Relaxed surfaces of CeNi2Cu2Al (Cmmm)

Miller indices refer to the conventional cell with roughly a = 5.1 Å, b = 8.5 Å, c = 4.1 Å. A slab's termination, or an adsorbate's site, needn't be the most stable one. Unless it was free, the lattice is the bulk crystal's, which may come from another functional.

A (110) slab (2 Al, 2 Ce, 4 Cu and 4 Ni atoms, net moment 1.4 μB), relaxed in r2SCAN with the first 6 atoms held:
12
Lattice="4.0607 0 0 0 4.9996 0 0 0 22.8961" pbc="T T F"
Cu 2.03 2.529 6.635
Ce 0 4.995 6.554
Ni 0 2.537 8.12
Al 2.03 1.309 8.738
Cu 2.03 3.809 8.738
Ni 0 0.096 9.46
Cu 2.03 0.106 10.932
Ce 0 2.628 10.906
Ni 0 0.115 12.463
Cu 2.03 1.415 13.046
Al 2.03 3.964 13.213
Ni 0 2.643 13.281

A (110) slab (2 Al, 2 Ce, 4 Cu and 4 Ni atoms, net moment 1.4 μB), relaxed in r2SCAN with the first 6 atoms held:
12
Lattice="4.0607 0 0 0 4.9996 0 0 0 22.8961" pbc="T T F"
Ni 0 2.647 7.09
Al 2.03 3.971 7.172
Cu 2.03 1.419 7.336
Ni 0 0.119 7.922
Cu 2.03 0.118 9.46
Ce 0 2.618 9.46
Ni 0 0.097 10.966
Al 2.03 1.3 11.639
Cu 2.03 3.835 11.628
Ni 0 2.541 12.239
Cu 2.03 2.559 13.726
Ce 0 0.023 13.846

A (110) slab with S added as an adsorbate (4 Al, 4 Ce, 8 Cu, 8 Ni and 1 S atoms, net moment 3.3 μB), relaxed in r2SCAN with the first 12 atoms held:
25
Lattice="4.0607 4.9996 0 -4.0607 4.9996 0 0 0 22.8961" pbc="T T F"
Ni 0 2.647 7.09
Ni 0 7.647 7.09
Al -2.03 3.971 7.172
Al 2.03 3.971 7.172
Cu -2.03 6.419 7.336
Cu 2.03 6.419 7.336
Ni 0 0.119 7.922
Ni 0 5.119 7.922
Ce 0 2.618 9.46
Cu -2.03 5.118 9.46
Cu 2.03 5.118 9.46
Ce 0 7.617 9.46
Ni 0 0.047 11.004
Ni 0 5.158 10.971
Cu -1.978 3.832 11.661
Cu 1.978 3.832 11.661
Al -2.066 6.291 11.671
Al 2.066 6.291 11.671
Ni 0 7.581 12.007
Ni 0 2.522 12.41
Cu -1.903 7.517 13.769
Cu 1.903 7.517 13.769
Ce 0 0.101 13.892
Ce 0 4.922 13.858
S 0 7.521 15.054

A (110) slab with S added as an adsorbate (4 Al, 4 Ce, 8 Cu, 8 Ni and 1 S atoms, net moment 2.4 μB), relaxed in r2SCAN with the first 12 atoms held:
25
Lattice="4.0607 4.9996 0 -4.0607 4.9996 0 0 0 22.8961" pbc="T T F"
Ni 0 2.647 7.09
Ni 0 7.647 7.09
Al -2.03 3.971 7.172
Al 2.03 3.971 7.172
Cu -2.03 6.419 7.336
Cu 2.03 6.419 7.336
Ni 0 0.119 7.922
Ni 0 5.119 7.922
Ce 0 2.618 9.46
Cu -2.03 5.118 9.46
Cu 2.03 5.118 9.46
Ce 0 7.617 9.46
Ni 0.001 0.088 10.968
Ni -0.001 5.088 10.968
Cu -2.03 3.812 11.601
Cu 2.03 3.829 11.591
Al -2.03 6.27 11.654
Al 2.03 6.286 11.696
Ni 0.013 2.534 12.192
Ni -0.013 7.534 12.192
Cu -2.03 2.552 13.746
Cu 2.03 2.612 13.676
Ce -4.015 4.998 13.953
Ce -0.046 4.998 13.953
S -2.03 3.918 15.499

A (110) slab with S added as an adsorbate (4 Al, 4 Ce, 8 Cu, 8 Ni and 1 S atoms, net moment 3 μB), relaxed in r2SCAN with the first 12 atoms held:
25
Lattice="4.0607 4.9996 0 -4.0607 4.9996 0 0 0 22.8961" pbc="T T F"
Ni 0 2.647 7.09
Ni 0 7.647 7.09
Al -2.03 3.971 7.172
Al 2.03 3.971 7.172
Cu -2.03 6.419 7.336
Cu 2.03 6.419 7.336
Ni 0 0.119 7.922
Ni 0 5.119 7.922
Ce 0 2.618 9.46
Cu -2.03 5.118 9.46
Cu 2.03 5.118 9.46
Ce 0 7.617 9.46
Ni 0 0.103 10.96
Ni 0 5.103 10.96
Cu -2.03 3.853 11.638
Al -2.03 6.317 11.6
Al 2.031 6.286 11.636
Cu 2.031 3.842 11.678
Ni -0.008 2.547 12.173
Ni 0.009 7.547 12.172
Cu -2.03 2.502 13.678
Cu 2.032 2.535 13.719
Ce 0.042 0.058 13.942
Ce -0.04 5.055 13.941
S -2.029 6.199 15.474
